Relaxed crystal structures

RaB2C2 (I4/mcm), relaxed in r2SCAN:
{"group": "I4/mcm", "cell": {"a": 5.443, "c": 9.463}, "sites": [["Ra", "4a", 0, 0, 0.25], ["B", "8h", 0.1405, 0.6405, 0], ["C", "8h", 0.343, 0.843, 0]]}

BeB2C2 (Pmc21), relaxed in r2SCAN:
{"group": "Pmc2_1", "cell": {"a": 2.711, "b": 4.636, "c": 6.301}, "sites": [["Be", "2a", 0, 0.6629, 0.205], ["B", "2a", 0, 0.0213, 0.0295], ["B", "2b", 0.5, 0.5183, -0.0047], ["C", "2a", 0, 0.3543, -0.0043], ["C", "2b", 0.5, 0.8479, 0.0442]]}

MgB2C2 (I4/mcm), relaxed in r2SCAN:
{"group": "I4/mcm", "cell": {"a": 5.265, "c": 6.583}, "sites": [["Mg", "4a", 0, 0, 0.25], ["B", "8h", 0.137, 0.637, 0], ["C", "8h", 0.3392, 0.8392, 0]]}

BeAl2Si2 (I-42d), relaxed in PBE:
{"group": "I-42d", "cell": {"a": 5.763, "c": 11.249}, "sites": [["Be", "4a", 0, 0, 0], ["Al", "8c", 0, 0, 0.2564], ["Si", "8d", 0.2349, 0.25, 0.125]]}

BeB2C2 (I4/mcm), relaxed in PBE:
{"group": "I4/mcm", "cell": {"a": 5.426, "c": 6.153}, "sites": [["Be", "4b", 0, 0.5, 0.25], ["B", "8h", 0.1525, 0.6525, 0], ["C", "8h", 0.3523, 0.8523, 0]]}

MgAl2Si2 (I-42d), relaxed in r2SCAN:
{"group": "I-42d", "cell": {"a": 5.938, "c": 11.818}, "sites": [["Mg", "4a", 0, 0, 0], ["Al", "8c", 0, 0, 0.251], ["Si", "8d", 0.2598, 0.25, 0.125]]}

SrB2C2 (I4/mcm), relaxed in r2SCAN:
{"group": "I4/mcm", "cell": {"a": 5.395, "c": 8.146}, "sites": [["Sr", "4a", 0, 0, 0.25], ["B", "8h", 0.1396, 0.6396, 0], ["C", "8h", 0.3416, 0.8416, 0]]}
